Relaxed crystal structures

NiMnTiO4 (Imma), relaxed in r2SCAN:
{"group": "Imma", "cell": {"a": 5.992, "b": 6.005, "c": 8.445}, "sites": [["Mn", "4e", 0, 0.25, 0.1176], ["Ni", "4b", 0, 0, 0.5], ["Ti", "4d", 0.25, 0.25, 0.75], ["O", "8h", 0, 0.9696, 0.2513], ["O", "8i", 0.269, 0.25, 0.9796]]}

NiMnTiO4 (Imma), relaxed in PBEsol:
{"group": "Imma", "cell": {"a": 5.95, "b": 5.955, "c": 8.298}, "sites": [["Mn", "4e", 0, 0.25, 0.1174], ["Ni", "4b", 0, 0, 0.5], ["Ti", "4d", 0.25, 0.25, 0.75], ["O", "8h", 0, 0.9725, 0.2494], ["O", "8i", 0.2686, 0.25, 0.985]]}

MnPtO3 (R-3), relaxed in r2SCAN:
{"group": "R-3", "cell": {"a": 5.284, "c": 14.047}, "sites": [["Mn", "6c", 0, 0, 0.3649], ["Pt", "6c", 0, 0, 0.1593], ["O", "18f", 0.3134, 0.0135, 0.246]]}

PtO2 (Pnnm), no spin, relaxed in r2SCAN:
{"group": "Pnnm", "cell": {"a": 4.53, "b": 4.51, "c": 3.147}, "sites": [["Pt", "2a", 0, 0, 0], ["O", "4g", 0.2621, 0.3578, 0]]}

NiMnO3 (P6322), relaxed in r2SCAN:
{"group": "P6_322", "cell": {"a": 4.843, "c": 9.601}, "sites": [["Ni", "4f", "1/3", "2/3", 0.0503], ["Mn", "2b", 0, 0, 0.25], ["Mn", "2d", "1/3", "2/3", 0.75], ["O", "12i", 0.339, 0.0314, 0.1381]]}
